Relaxed structures from a DFT study of these cases:
- B on Si's site with added H near the interface of amorphous SiO2 on amorphous InGaZnO4 (model 2)
- B on Si's site near the interface of amorphous SiO2 on amorphous InGaZnO4 (model 2)

They can include metastable forms and reference structures, such as a clean host or a free molecule. Learned potentials proposed many of the starting structures, and made any amorphous part.

A periodic cell (BGa20HIn20O150Si34Zn20, charge +1, net moment 1 μB), relaxed in r2SCAN:
246
Lattice="11 0 0 0 11 0 0 0 26.7144" pbc="T T T"
In 8.405 5.777 0.06
In 0.031 9.05 0.078
Zn 9.07 1.176 0.235
O 7.032 1.439 0.165
O 3.556 9.055 0.168
O 7.293 3.939 0.512
Zn 10.762 3.539 0.602
O 6.704 6.889 0.734
O 6.836 9.475 0.909
Zn 5.936 0.165 0.988
O 9.783 10.566 0.998
Ga 2.583 10.533 1.11
Zn 2.682 7.566 1.24
O 9.773 7.839 1.313
Zn 2.397 2.575 1.7
O 3.975 6.245 1.7
O 4.267 0.057 1.798
O 9.584 2.438 1.794
O 1.475 9.192 1.816
O 1.055 4.096 2.001
O 1.668 0.874 2.149
O 9.091 5.35 2.079
In 8.523 9.245 2.27
Zn 10.606 0.743 2.436
Zn 10.728 6.569 2.353
In 7.918 3.454 2.571
In 5.735 6.675 2.596
O 1.504 6.85 2.948
O 3.54 3.33 2.99
In 2.849 5.255 3.187
O 6.63 2.019 3.355
O 7.483 7.655 3.454
Ga 4.589 10.268 3.466
O 8.959 10.84 3.535
O 6.77 5.084 3.645
Ga 1.654 8.606 3.638
O 3.56 8.76 3.719
In 0.072 3.614 3.765
Ga 8.51 6.006 3.823
O 6.389 10.199 3.765
Zn 4.846 2.398 4.015
Zn 1.952 0.853 4.247
O 0.183 1.649 4.239
Ga 7.39 0.682 4.412
O 9.168 4.1 4.397
O 4.447 6.266 4.44
O 10.078 6.763 4.431
O 3.893 0.631 4.495
O 0.946 10.032 4.617
Zn 10.105 0.117 5.134
O 1.55 4.662 5.064
Zn 6.898 8.69 5.115
Ga 5.755 5.165 5.327
Ga 3.732 7.724 5.471
O 8.646 1.375 5.639
O 4.607 3.649 5.603
O 1.808 7.795 5.556
O 5.042 9.026 5.979
Ga 2.789 3.629 6.083
In 0.268 6.354 6.109
O 6.651 6.777 6.15
O 8.323 9.59 6.086
O 6.184 0.986 6.244
O 2.365 1.819 6.222
In 9.029 3.29 6.393
O 7.057 4.273 6.422
In 4.326 0.07 6.513
Ga 1.106 9.503 6.458
O 10.988 10.992 6.92
O 3.98 6.711 7.082
Zn 6.135 2.724 7.239
O 9.55 5.372 7.159
Zn 7.876 0.434 7.266
Ga 0.887 1.53 7.337
Ga 7.727 5.843 7.345
O 2.701 9.896 7.275
O 10.885 3.068 7.386
Zn 5.561 7.797 7.521
O 10.891 8.345 7.46
Ga 9.082 8.869 7.551
O 2.82 4.103 7.851
O 8.027 2.325 8.109
O 1.09 6.132 8.2
Ga 2.974 5.909 8.358
O 8.189 7.486 8.407
O 4.425 0.624 8.601
Zn 10.97 4.561 8.638
Zn 3.367 2.502 8.822
O 8.43 10.186 8.754
O 1.679 1.46 9.001
O 5.436 3.072 9.012
O 7.148 5.326 9.092
O 5.411 8.783 9.098
Ga 0.674 7.841 9.248
In 3.498 9.748 9.199
O 2.585 7.778 9.641
Ga 8.582 2.754 9.779
Ga 8.701 6.213 9.84
Ga 5.631 4.658 9.932
O 4.048 5.65 9.889
Zn 9.943 10.624 9.94
O 9.946 1.562 10.074
O 9.472 4.43 10.149
O 0.579 9.603 10.057
In 7.151 8.999 10.17
O 10.324 7.105 10.252
In 5.278 1.342 10.425
Ga 0.683 2.074 10.378
O 3.679 2.638 10.813
O 1.058 3.879 10.761
O 7.379 2.182 11.118
O 3.497 10.641 11.107
Ga 3.599 7.08 11.165
O 7.874 7.17 11.218
O 6.173 10.622 11.32
O 8.809 9.8 11.464
Ga 2.768 3.979 11.573
O 5.91 4.732 11.769
In 1.555 10.178 11.843
O 0.83 1.153 11.923
Zn 10.63 4.732 11.876
O 5.244 7.734 11.856
O 2.873 5.73 12.279
In 9.637 7.98 12.255
In 7.795 0.453 12.355
O 2.693 8.38 12.431
In 4.566 9.575 12.574
Zn 6.905 3.384 12.698
In 6.682 6.414 12.8
O 10.741 6.334 12.879
Zn 1.433 7.08 13.25
O 2.678 3.369 13.339
O 0.17 9.098 13.335
O 6.206 1.766 13.489
O 10.407 3.533 13.584
O 8.05 4.716 13.607
In 1.042 2.06 13.73
O 9.055 0.771 13.911
O 8.072 7.757 13.863
O 1.858 10.946 13.958
O 5.426 10.379 14.211
In 3.437 5.011 14.269
O 5.286 6.069 14.458
Si 9.264 4.17 14.563
Si 0.857 9.875 14.609
Si 5.509 0.905 14.686
O 2.149 6.416 15.096
O 4.077 1.464 15.192
Si 9.23 0.015 15.284
Si 8.045 8.207 15.419
O 8.533 3.024 15.512
O 10.751 10.592 15.533
O 1.526 2.449 15.649
O 1.553 8.871 15.633
O 8.235 9.805 15.557
O 9.852 5.151 15.734
O 4.062 8.104 15.669
O 6.665 1.141 15.85
Si 5.261 7.033 15.792
Si 2.533 7.691 16.041
O 6.61 7.819 16.031
Si 3.042 2.309 16.089
O 3.797 3.84 16.183
O 9.134 7.519 16.389
O 9.247 1.083 16.651
B 8.644 2.409 16.686
O 4.914 6.05 17.023
Si 9.406 6.052 17.014
H 10.048 0.971 17.225
Si 4.651 4.521 17.434
O 2.989 1.754 17.591
O 2.419 7.477 17.621
O 6.049 3.77 17.658
O 8.076 5.435 17.741
O 8.429 2.836 17.933
O 10.511 6.199 18.179
O 0.539 0.719 18.412
Si 7.466 4.079 18.387
Si 1.887 1.672 18.756
O 3.786 4.466 18.769
O 1.31 3.105 19.218
Si 2.54 7.81 19.195
O 9.761 9.705 19.322
O 2.998 9.328 19.517
Si 10.773 10.946 19.656
Si 10.816 6.499 19.753
O 2.771 0.977 19.914
O 3.638 6.857 19.861
O 1.119 7.44 19.853
O 7.33 4.068 19.988
Si 3.782 5.294 20.174
O 9.889 1.065 20.436
O 0.039 5.055 20.473
O 9.658 7.362 20.502
Si 2.53 10.506 20.535
Si 1.176 3.905 20.633
O 0.93 10.37 20.62
Si 9.231 8.912 20.693
O 5.174 5.205 20.923
O 2.563 4.658 21.008
O 7.649 8.974 21.057
Si 6.528 4.474 21.358
O 0.908 2.772 21.752
Si 9.352 0.532 21.885
O 9.796 9.921 21.896
O 7.732 0.48 21.952
O 3.171 10.489 21.985
O 6.049 3.189 22.22
O 7.408 5.497 22.205
Si 7.193 9.96 22.296
O 5.605 9.825 22.364
O 10.007 1.47 23.018
Si 4.376 10.62 23.037
Si 0.439 2.232 23.197
O 4.891 1.116 23.334
O 9.662 4.998 23.378
O 8.852 7.411 23.377
Si 8.298 5.88 23.5
Si 5.397 2.623 23.579
O 7.813 9.702 23.778
O 1.392 1.201 24.023
O 4.056 3.397 24.141
O 0.5 3.482 24.199
O 0.98 6.011 24.273
Si 8.885 8.654 24.417
O 3.872 9.962 24.411
Si 10.814 4.902 24.484
O 6.532 2.772 24.738
O 3.244 7.38 24.803
O 7.571 5.608 24.886
O 10.311 9.193 24.864
Si 2.096 6.386 25.387
Si 4.021 8.686 25.387
O 5.609 8.363 25.451
Si 1.253 1.277 25.655
Si 3.531 3.536 25.67
O 8.186 8.123 25.814
O 2.815 4.969 25.879
O 10.255 4.92 26.028
O 10.84 1.854 26.201
O 2.443 2.375 26.208
O 1.575 10.82 26.269
Si 6.422 2.891 26.357
O 4.817 3.181 26.638
O 1.335 7.147 26.595
Si 6.754 8.244 26.556

A periodic cell (BGa20HIn20O150Si34Zn20, charge +1, net moment 1 μB), relaxed in r2SCAN:
246
Lattice="11 0 0 0 11 0 0 0 26.7144" pbc="T T T"
In 8.419 5.794 0.102
In 10.993 9.031 0.051
O 3.51 9.058 0.146
Zn 9.026 1.152 0.238
O 6.991 1.45 0.154
O 7.249 3.96 0.534
Zn 10.727 3.509 0.615
O 6.728 6.921 0.738
O 6.788 9.492 0.921
Zn 5.898 0.19 1.008
O 9.747 10.536 0.992
Ga 2.535 10.524 1.101
Zn 2.658 7.565 1.239
O 9.72 7.786 1.26
Zn 2.353 2.553 1.727
O 3.962 6.252 1.69
O 4.22 0.049 1.796
O 9.536 2.405 1.788
O 1.431 9.176 1.809
O 1.017 4.072 2.013
O 1.618 0.854 2.148
O 9.082 5.321 2.103
In 8.492 9.221 2.26
Zn 10.56 0.724 2.448
Zn 10.704 6.56 2.351
In 7.89 3.438 2.585
In 5.726 6.664 2.588
O 1.483 6.835 2.941
O 3.539 3.335 2.955
In 2.841 5.25 3.188
O 6.595 1.997 3.351
O 7.47 7.643 3.459
Ga 4.549 10.265 3.467
O 8.931 10.811 3.539
O 6.749 5.071 3.649
Ga 1.619 8.593 3.638
O 3.52 8.759 3.715
In 0.054 3.612 3.794
Ga 8.489 5.983 3.843
O 6.349 10.19 3.768
Zn 4.812 2.398 4.019
O 0.154 1.639 4.249
Zn 1.908 0.83 4.26
Ga 7.355 0.665 4.418
O 9.139 4.071 4.41
O 4.433 6.264 4.423
O 10.063 6.742 4.426
O 3.846 0.634 4.49
O 0.903 10.016 4.619
O 1.535 4.642 5.079
Zn 6.869 8.683 5.117
Zn 10.076 0.102 5.15
Ga 5.724 5.151 5.335
Ga 3.706 7.719 5.46
O 1.779 7.783 5.549
O 8.611 1.344 5.647
O 4.562 3.646 5.597
O 5.013 9.019 5.974
Ga 2.76 3.615 6.129
In 0.244 6.337 6.114
O 6.639 6.743 6.143
O 8.286 9.574 6.112
O 6.152 0.977 6.245
O 2.351 1.799 6.287
In 9.008 3.248 6.409
O 7.027 4.237 6.426
In 4.281 0.084 6.511
Ga 1.072 9.483 6.463
O 10.966 10.973 6.937
O 3.96 6.682 7.047
O 9.536 5.322 7.137
Zn 7.833 0.389 7.281
Zn 6.124 2.697 7.27
Ga 7.716 5.803 7.345
O 2.671 9.89 7.266
Ga 0.873 1.49 7.409
O 10.861 3.02 7.411
Zn 5.549 7.763 7.498
O 10.854 8.321 7.454
Ga 9.036 8.839 7.579
O 2.799 4.104 7.894
O 8.022 2.275 8.138
O 1.056 6.098 8.189
Ga 2.959 5.933 8.365
O 8.186 7.417 8.391
O 4.394 0.626 8.595
Zn 10.941 4.529 8.628
O 8.361 10.133 8.791
Zn 3.321 2.498 8.871
O 5.403 3.067 9.025
O 1.636 1.443 9.092
O 7.175 5.256 9.098
O 5.401 8.75 9.069
Ga 0.646 7.811 9.23
In 3.512 9.714 9.169
O 2.559 7.743 9.57
Ga 8.577 2.719 9.81
O 4.126 5.719 9.841
Ga 8.696 6.186 9.842
Ga 5.641 4.647 9.947
O 0.498 9.573 10.041
Zn 9.847 10.585 9.984
O 9.924 1.516 10.185
O 9.482 4.395 10.163
O 10.318 7.072 10.262
In 7.048 8.97 10.271
In 5.272 1.338 10.415
Ga 0.66 2.009 10.513
O 3.681 2.626 10.859
O 1.037 3.807 10.88
O 7.348 2.187 11.132
Ga 3.647 7.072 11.132
O 3.465 10.594 11.059
O 7.87 7.142 11.218
O 6.111 10.637 11.328
O 8.748 9.769 11.527
Ga 2.744 3.91 11.668
O 5.926 4.755 11.786
In 1.537 10.125 11.761
Zn 10.596 4.698 11.908
O 5.263 7.834 11.856
O 0.85 1.107 12.094
O 2.94 5.687 12.255
In 9.643 7.963 12.26
O 2.667 8.274 12.308
In 7.703 0.433 12.401
Zn 6.916 3.395 12.715
In 4.388 9.615 12.69
In 6.666 6.449 12.804
O 10.731 6.3 12.889
Zn 1.422 7.054 13.197
O 0.235 9.061 13.334
O 2.635 3.4 13.448
O 6.174 1.817 13.518
O 10.359 3.498 13.671
O 8.008 4.68 13.732
O 2.326 10.553 13.811
O 8.911 0.895 13.928
In 0.975 2.095 13.873
O 8.139 7.66 13.878
O 5.509 10.407 14.183
In 3.451 5.096 14.266
O 5.253 6.248 14.432
Si 1.052 9.876 14.511
Si 5.514 0.927 14.7
Si 9.235 4.143 14.661
O 0.067 0.07 15.052
O 2.146 6.504 15.098
Si 9.429 0.121 15.209
O 4.059 1.455 15.178
Si 8.126 8.211 15.399
O 8.751 9.691 15.429
O 1.607 2.51 15.741
O 8.53 3.088 15.747
O 4.009 8.208 15.728
O 9.915 5.156 15.759
Si 5.284 7.215 15.764
O 1.41 8.927 15.766
O 6.575 1.159 15.945
O 6.584 8.122 15.895
Si 3.143 2.392 16.1
O 3.953 3.917 16.121
Si 2.477 7.765 16.082
O 8.959 7.404 16.52
O 9.255 0.961 16.614
B 8.709 2.17 16.686
O 5.143 6.143 16.979
Si 9.473 5.993 17.07
Si 4.751 4.637 17.389
O 3.187 1.912 17.629
O 2.444 7.495 17.662
O 6.084 3.8 17.769
O 8.277 5.219 17.887
O 8.392 2.574 18.08
O 10.616 6.243 18.18
O 0.769 0.751 18.365
Si 7.491 3.991 18.514
O 3.772 4.668 18.644
Si 2.046 1.742 18.751
H 8.759 1.999 18.801
O 1.405 3.154 19.217
Si 2.579 7.884 19.225
O 9.922 9.708 19.219
Si 10.876 0.011 19.511
O 2.979 9.42 19.511
Si 10.889 6.538 19.762
O 2.927 1.06 19.927
O 3.712 6.977 19.908
O 1.176 7.492 19.909
O 7.437 3.891 20.109
Si 3.854 5.392 20.101
O 9.823 1.111 20.18
O 0.127 5.095 20.482
O 9.7 7.402 20.464
Si 2.567 10.612 20.541
Si 1.288 3.959 20.624
Si 9.298 8.969 20.583
O 0.959 10.583 20.639
O 5.307 5.209 20.712
O 7.705 9.044 20.928
O 2.679 4.721 20.971
Si 6.537 4.444 21.386
Si 9.357 0.607 21.699
O 1.035 2.826 21.746
O 7.739 0.545 21.793
O 9.824 10.017 21.765
O 3.193 10.526 21.994
O 5.934 3.219 22.236
O 7.371 5.483 22.25
Si 7.231 10.016 22.18
O 5.643 9.863 22.285
O 10.023 1.558 22.803
Si 4.418 10.613 23.025
Si 0.458 2.256 23.14
O 8.793 7.452 23.347
O 4.934 1.096 23.385
O 9.637 5.036 23.388
Si 8.277 5.918 23.525
Si 5.351 2.63 23.615
O 7.866 9.79 23.659
O 1.332 1.19 24.004
O 3.986 3.362 24.159
O 0.453 3.476 24.176
O 0.96 5.998 24.274
Si 8.865 8.711 24.371
O 3.898 9.921 24.372
Si 10.787 4.898 24.49
O 6.498 2.841 24.75
O 3.22 7.358 24.8
O 10.311 9.197 24.82
O 7.579 5.671 24.928
Si 2.069 6.374 25.392
Si 3.998 8.666 25.379
O 5.579 8.332 25.459
Si 1.194 1.265 25.639
Si 3.477 3.517 25.692
O 8.148 8.249 25.773
O 2.777 4.957 25.896
O 10.241 4.899 26.037
O 10.779 1.839 26.18
O 2.381 2.361 26.207
O 1.529 10.811 26.254
Si 6.384 2.912 26.374
O 4.771 3.165 26.649
O 1.306 7.143 26.592
Si 6.738 8.272 26.552

A periodic cell (BGa20HIn20O150Si34Zn20, charge +1, net moment 1 μB), relaxed in r2SCAN:
246
Lattice="11 0 0 0 11 0 0 0 26.7144" pbc="T T T"
In 8.403 5.724 0.003
In 0.058 9.07 0.097
Zn 9.085 1.195 0.218
O 7.043 1.419 0.159
O 3.592 9.086 0.161
O 7.311 3.911 0.499
Zn 10.79 3.55 0.588
O 6.74 6.863 0.725
Zn 5.943 0.121 0.934
O 6.871 9.45 0.913
O 9.79 10.601 1.037
Ga 2.618 10.556 1.11
Zn 2.715 7.595 1.229
O 9.828 7.905 1.376
Zn 2.429 2.601 1.669
O 4.002 6.268 1.69
O 4.303 0.07 1.808
O 9.606 2.452 1.779
O 1.512 9.22 1.82
O 1.077 4.113 1.995
O 9.112 5.365 2.049
O 1.709 0.901 2.166
Zn 10.76 6.562 2.332
In 8.537 9.266 2.303
Zn 10.646 0.788 2.426
In 7.944 3.458 2.565
In 5.767 6.682 2.582
O 1.532 6.87 2.937
O 3.555 3.343 2.99
In 2.873 5.276 3.172
O 6.667 2.048 3.409
O 7.509 7.664 3.456
Ga 4.625 10.278 3.474
O 6.799 5.095 3.629
Ga 1.665 8.62 3.638
O 8.994 10.893 3.561
O 3.573 8.787 3.733
In 0.109 3.64 3.77
Ga 8.541 6.013 3.8
O 6.431 10.204 3.769
Zn 4.862 2.413 4.007
O 0.197 1.665 4.233
Zn 1.987 0.889 4.26
O 9.192 4.091 4.384
O 4.468 6.277 4.425
O 10.111 6.746 4.424
O 3.935 0.636 4.518
Ga 7.385 0.697 4.465
O 0.932 10.05 4.617
Zn 10.138 0.108 5.135
O 1.581 4.688 5.055
Zn 6.929 8.679 5.133
Ga 5.78 5.179 5.31
Ga 3.753 7.737 5.462
O 1.822 7.821 5.549
O 4.64 3.657 5.607
O 8.704 1.353 5.691
O 5.073 9.036 5.979
Ga 2.816 3.66 6.075
In 0.278 6.367 6.127
O 6.65 6.781 6.139
O 8.376 9.589 6.071
O 6.244 0.985 6.238
O 2.367 1.856 6.175
In 9.062 3.327 6.402
O 7.086 4.276 6.396
In 4.379 0.054 6.536
Ga 1.131 9.512 6.464
O 0.02 0.028 6.895
O 3.99 6.727 7.064
Zn 6.143 2.75 7.223
O 9.556 5.388 7.151
Zn 7.915 0.444 7.324
Ga 0.915 1.57 7.318
Ga 7.735 5.856 7.335
O 2.72 9.927 7.28
O 10.906 3.101 7.392
Zn 5.565 7.803 7.542
O 10.909 8.377 7.465
Ga 9.088 8.869 7.567
O 2.854 4.116 7.845
O 7.993 2.352 8.114
O 1.102 6.143 8.185
Ga 2.984 5.938 8.352
O 8.166 7.49 8.381
O 4.457 0.648 8.615
Zn 0.017 4.565 8.706
Zn 3.422 2.52 8.82
O 8.439 10.183 8.765
O 1.734 1.494 8.967
O 5.438 3.077 8.999
O 7.138 5.324 9.066
O 5.408 8.838 9.088
In 3.476 9.785 9.23
Ga 0.68 7.875 9.265
O 2.589 7.796 9.619
Ga 8.564 2.745 9.814
Ga 8.685 6.216 9.834
Ga 5.631 4.672 9.94
O 4.075 5.692 9.859
O 9.964 1.568 9.969
Zn 9.93 10.621 10.006
O 0.605 9.639 10.076
O 9.441 4.429 10.154
O 10.294 7.141 10.203
In 7.129 9.001 10.216
Ga 0.688 2.079 10.329
In 5.266 1.312 10.517
O 1.028 3.913 10.647
O 3.721 2.722 10.796
O 7.371 2.138 11.13
O 3.506 10.7 11.128
Ga 3.602 7.098 11.159
O 7.851 7.162 11.203
O 6.183 10.594 11.376
Ga 2.698 4.009 11.55
O 8.799 9.806 11.484
O 5.92 4.703 11.757
O 5.251 7.734 11.845
O 0.843 1.21 11.887
Zn 10.591 4.707 11.882
In 1.544 10.229 11.902
O 2.863 5.752 12.241
In 9.61 7.977 12.268
O 2.695 8.419 12.401
In 7.779 0.433 12.487
In 4.566 9.565 12.596
Zn 6.848 3.337 12.754
O 10.755 6.341 12.8
In 6.669 6.377 12.814
Zn 1.406 7.14 13.246
O 2.49 3.42 13.286
O 0.172 9.048 13.345
O 6.175 1.686 13.485
O 10.326 3.566 13.55
O 7.976 4.702 13.624
In 0.873 2.072 13.766
O 8.062 7.716 13.83
O 9.171 0.756 13.93
O 1.649 0.024 13.998
In 3.346 4.999 14.26
O 5.281 10.39 14.261
O 5.228 6.012 14.439
Si 9.2 4.174 14.589
Si 5.379 0.924 14.722
Si 0.741 9.872 14.662
O 3.921 1.608 14.981
O 2.092 6.445 15.06
Si 9.158 0.046 15.386
Si 8.008 8.236 15.373
O 8.086 9.838 15.384
O 8.547 3.024 15.532
O 4.057 8.061 15.644
O 1.614 8.926 15.599
O 10.616 10.419 15.643
O 1.442 2.566 15.652
O 9.804 5.233 15.679
Si 5.243 6.983 15.772
Si 2.96 2.356 16.037
Si 2.52 7.702 16.015
O 6.594 7.764 15.969
O 6.225 1.012 16.102
O 3.743 3.875 16.186
O 9.109 7.596 16.369
O 8.98 1.007 16.668
H 6.013 1.701 16.739
B 8.679 2.321 16.7
O 4.922 6.032 17.033
Si 9.363 6.112 16.977
Si 4.673 4.496 17.417
O 3.036 1.729 17.509
O 6.077 3.711 17.521
O 2.39 7.467 17.588
O 8.026 5.484 17.687
O 8.486 2.887 17.932
O 10.471 6.233 18.147
Si 7.479 4.084 18.309
O 0.682 0.673 18.405
Si 1.981 1.633 18.728
O 3.927 4.404 18.82
O 1.421 3.078 19.193
Si 2.546 7.792 19.162
O 9.844 9.674 19.32
O 2.996 9.305 19.498
Si 10.832 10.954 19.593
Si 10.821 6.477 19.719
O 3.676 6.844 19.779
O 1.144 7.39 19.839
O 2.902 0.952 19.875
O 7.227 4.125 19.903
Si 3.819 5.303 20.178
O 9.924 1.049 20.393
O 0.045 5.009 20.397
O 9.696 7.343 20.517
Si 2.568 10.503 20.511
Si 1.214 3.893 20.581
O 0.97 10.422 20.634
Si 9.296 8.905 20.683
O 2.565 4.696 20.98
O 5.152 5.267 21.039
O 7.708 8.968 21.051
Si 6.531 4.508 21.328
O 0.964 2.776 21.728
Si 9.412 0.523 21.847
O 9.841 9.91 21.903
O 7.791 0.475 21.958
O 3.215 10.456 21.966
O 7.481 5.502 22.145
O 6.096 3.212 22.207
Si 7.252 9.954 22.284
O 5.662 9.829 22.358
O 10.061 1.47 22.984
Si 4.421 10.62 23.005
Si 0.487 2.231 23.162
O 4.91 1.129 23.291
O 9.704 4.977 23.358
O 8.926 7.393 23.39
Si 5.426 2.629 23.545
Si 8.343 5.869 23.457
O 7.843 9.675 23.781
O 1.429 1.202 24.016
O 4.085 3.402 24.128
O 0.549 3.477 24.185
O 1.008 6.017 24.276
Si 8.925 8.644 24.416
O 3.933 9.978 24.402
Si 10.853 4.893 24.462
O 6.548 2.751 24.726
O 7.584 5.584 24.83
O 3.266 7.399 24.811
O 10.332 9.215 24.895
Si 2.122 6.397 25.386
Si 4.058 8.704 25.377
O 5.642 8.355 25.461
Si 1.273 1.289 25.639
Si 3.556 3.544 25.65
O 8.231 8.088 25.817
O 2.848 4.98 25.874
O 10.279 4.913 26.008
O 10.858 1.859 26.196
O 2.458 2.391 26.206
Si 6.432 2.868 26.339
O 1.591 10.84 26.283
O 4.833 3.174 26.63
O 1.36 7.154 26.601
Si 6.797 8.221 26.552

A periodic cell (BGa20HIn20O150Si34Zn20, charge +1, net moment 1 μB), relaxed in r2SCAN:
246
Lattice="11 0 0 0 11 0 0 0 26.7144" pbc="T T T"
In 8.417 5.739 0.028
In 0.048 9.04 0.069
O 3.574 9.051 0.148
Zn 9.089 1.164 0.22
O 7.05 1.414 0.163
O 7.31 3.912 0.5
Zn 10.787 3.522 0.582
O 6.733 6.861 0.731
Zn 5.944 0.128 0.95
O 6.853 9.444 0.907
O 9.799 10.56 0.999
Ga 2.603 10.525 1.091
Zn 2.705 7.563 1.221
O 9.804 7.843 1.326
Zn 2.417 2.572 1.679
O 3.994 6.247 1.704
O 4.288 0.039 1.79
O 9.609 2.433 1.793
O 1.501 9.183 1.806
O 1.073 4.093 1.989
O 1.691 0.869 2.139
O 9.104 5.342 2.071
Zn 10.748 6.548 2.336
In 8.541 9.235 2.268
Zn 10.627 0.734 2.421
In 7.935 3.446 2.561
In 5.76 6.667 2.592
O 3.539 3.32 3.001
O 1.516 6.843 2.953
In 2.862 5.251 3.18
O 6.647 2.021 3.362
O 7.498 7.648 3.462
Ga 4.603 10.259 3.462
O 8.967 10.829 3.538
Ga 1.661 8.6 3.626
In 0.078 3.601 3.742
O 6.787 5.079 3.651
O 3.565 8.757 3.731
Ga 8.53 5.998 3.817
O 6.399 10.187 3.781
Zn 4.861 2.394 4.011
Zn 1.97 0.842 4.225
O 0.199 1.638 4.231
Ga 7.403 0.675 4.406
O 9.183 4.088 4.396
O 4.465 6.263 4.445
O 10.088 6.754 4.443
O 3.908 0.625 4.487
O 0.96 10.021 4.612
Zn 10.119 0.116 5.124
O 1.552 4.653 5.06
Zn 6.908 8.68 5.128
Ga 5.773 5.167 5.333
Ga 3.736 7.722 5.466
O 8.652 1.363 5.645
O 4.623 3.646 5.608
O 1.804 7.787 5.573
O 5.043 9.021 5.992
Ga 2.799 3.617 6.061
In 0.275 6.33 6.115
O 8.326 9.575 6.119
O 6.184 0.986 6.245
O 2.379 1.81 6.208
O 6.662 6.787 6.184
In 9.036 3.28 6.396
O 7.07 4.278 6.433
In 4.332 0.068 6.51
Ga 1.119 9.492 6.457
O 10.992 10.979 6.907
O 3.971 6.705 7.077
Zn 6.13 2.726 7.24
O 9.566 5.349 7.171
Zn 7.865 0.424 7.265
Ga 0.898 1.515 7.313
O 2.703 9.914 7.282
O 10.887 3.045 7.401
Ga 7.748 5.844 7.359
Zn 5.542 7.792 7.536
O 10.916 8.366 7.527
Ga 9.105 8.883 7.583
O 2.795 4.09 7.833
O 8.008 2.317 8.111
O 1.082 6.144 8.24
Ga 2.958 5.889 8.333
O 8.284 7.462 8.452
O 4.442 0.638 8.611
Zn 0.002 4.533 8.658
Zn 3.369 2.502 8.814
O 8.415 10.186 8.779
O 1.692 1.422 8.979
O 5.421 3.076 9.012
O 7.082 5.38 9.092
O 5.399 8.789 9.108
In 3.496 9.794 9.21
Ga 0.688 7.868 9.291
O 2.574 7.847 9.65
Ga 8.516 2.73 9.796
Ga 5.581 4.662 9.928
O 4.008 5.673 9.874
Ga 8.636 6.196 9.893
Zn 9.894 10.659 9.994
O 9.926 1.588 10.075
O 9.379 4.426 10.166
In 7.117 9.046 10.194
O 0.494 9.592 10.174
Ga 0.68 2.069 10.322
O 10.33 7.088 10.347
In 5.232 1.362 10.477
O 0.992 3.908 10.632
O 3.648 2.715 10.81
O 7.33 2.176 11.148
Ga 3.576 7.106 11.146
O 3.475 10.708 11.114
O 7.843 7.202 11.242
O 6.149 10.633 11.359
Ga 2.667 4.028 11.543
O 8.751 9.862 11.507
Zn 10.509 4.545 11.841
O 5.867 4.73 11.756
O 0.85 1.233 11.901
O 5.215 7.736 11.855
In 1.538 10.252 11.898
O 2.808 5.787 12.25
In 9.519 8.088 12.32
O 2.669 8.455 12.406
In 7.73 0.491 12.481
O 10.776 6.351 12.495
In 4.551 9.589 12.559
Zn 6.782 3.364 12.747
In 6.619 6.392 12.814
Zn 1.413 7.173 13.216
O 2.418 3.47 13.292
O 6.154 1.719 13.526
O 0.136 8.882 13.467
O 10.298 3.602 13.568
O 7.942 4.717 13.617
In 0.86 2.07 13.776
O 9.131 0.736 13.936
O 8.055 7.697 13.873
O 1.538 10.976 13.985
In 3.299 5.015 14.275
O 5.238 10.387 14.251
O 5.187 6.02 14.44
Si 9.143 4.182 14.601
Si 5.335 0.922 14.709
Si 0.681 9.828 14.714
O 3.862 1.586 14.944
O 2.021 6.491 15.033
Si 9.097 0.043 15.395
Si 7.972 8.234 15.413
O 8.01 9.839 15.42
O 8.515 3.024 15.532
O 4.015 8.064 15.649
O 1.419 2.552 15.659
O 9.756 5.271 15.655
O 1.594 8.976 15.701
O 10.538 10.389 15.665
Si 5.196 6.981 15.78
Si 2.945 2.345 16.034
Si 2.479 7.712 16.038
O 6.552 7.757 15.988
O 6.171 1.081 16.093
O 3.727 3.862 16.175
O 9.079 7.615 16.41
H 6.158 0.352 16.717
O 8.889 1 16.673
B 8.614 2.323 16.709
O 4.852 6.032 17.028
Si 9.349 6.122 16.995
Si 4.648 4.487 17.42
O 3.017 1.702 17.496
O 6.07 3.772 17.544
O 2.373 7.415 17.6
O 8.029 5.496 17.719
O 8.469 2.9 17.935
O 10.487 6.226 18.132
Si 7.463 4.095 18.332
O 0.666 0.642 18.39
Si 1.962 1.605 18.717
O 3.875 4.386 18.808
O 1.398 3.047 19.184
Si 2.534 7.76 19.173
O 9.827 9.648 19.303
O 2.99 9.276 19.488
Si 10.819 10.925 19.582
Si 10.811 6.454 19.718
O 3.664 6.816 19.793
O 2.888 0.923 19.857
O 7.24 4.115 19.928
O 1.133 7.367 19.854
Si 3.794 5.268 20.178
O 9.915 1.023 20.378
O 0.022 4.981 20.381
O 9.675 7.317 20.498
Si 2.557 10.477 20.502
Si 1.189 3.861 20.574
O 0.959 10.387 20.616
Si 9.277 8.88 20.67
O 2.537 4.667 20.978
O 5.131 5.216 21.029
O 7.689 8.948 21.03
Si 6.517 4.48 21.344
O 0.938 2.744 21.717
Si 9.396 0.5 21.831
O 7.774 0.454 21.924
O 9.826 9.887 21.883
O 3.204 10.44 21.955
O 6.088 3.174 22.208
O 7.438 5.484 22.175
O 5.645 9.807 22.337
Si 7.235 9.936 22.267
O 10.04 1.441 22.973
Si 4.409 10.594 23
Si 0.465 2.206 23.158
O 4.908 1.097 23.299
O 9.682 4.971 23.36
O 8.887 7.384 23.375
Si 8.319 5.858 23.475
Si 5.422 2.599 23.553
O 7.833 9.673 23.762
O 1.414 1.182 24.006
O 4.081 3.373 24.127
O 0.52 3.455 24.171
O 0.999 5.987 24.267
Si 8.907 8.634 24.403
O 3.915 9.943 24.387
Si 10.834 4.873 24.461
O 6.548 2.735 24.728
O 3.257 7.366 24.795
O 7.583 5.58 24.859
O 10.328 9.182 24.863
Si 2.114 6.366 25.377
Si 4.044 8.671 25.367
O 5.628 8.331 25.451
Si 1.268 1.264 25.632
Si 3.553 3.517 25.651
O 8.211 8.097 25.806
O 2.842 4.952 25.868
O 10.272 4.892 26.009
O 10.856 1.839 26.19
O 2.457 2.362 26.197
Si 6.436 2.862 26.343
O 1.587 10.809 26.258
Si 6.779 8.214 26.548
O 4.833 3.157 26.629
O 1.354 7.124 26.591
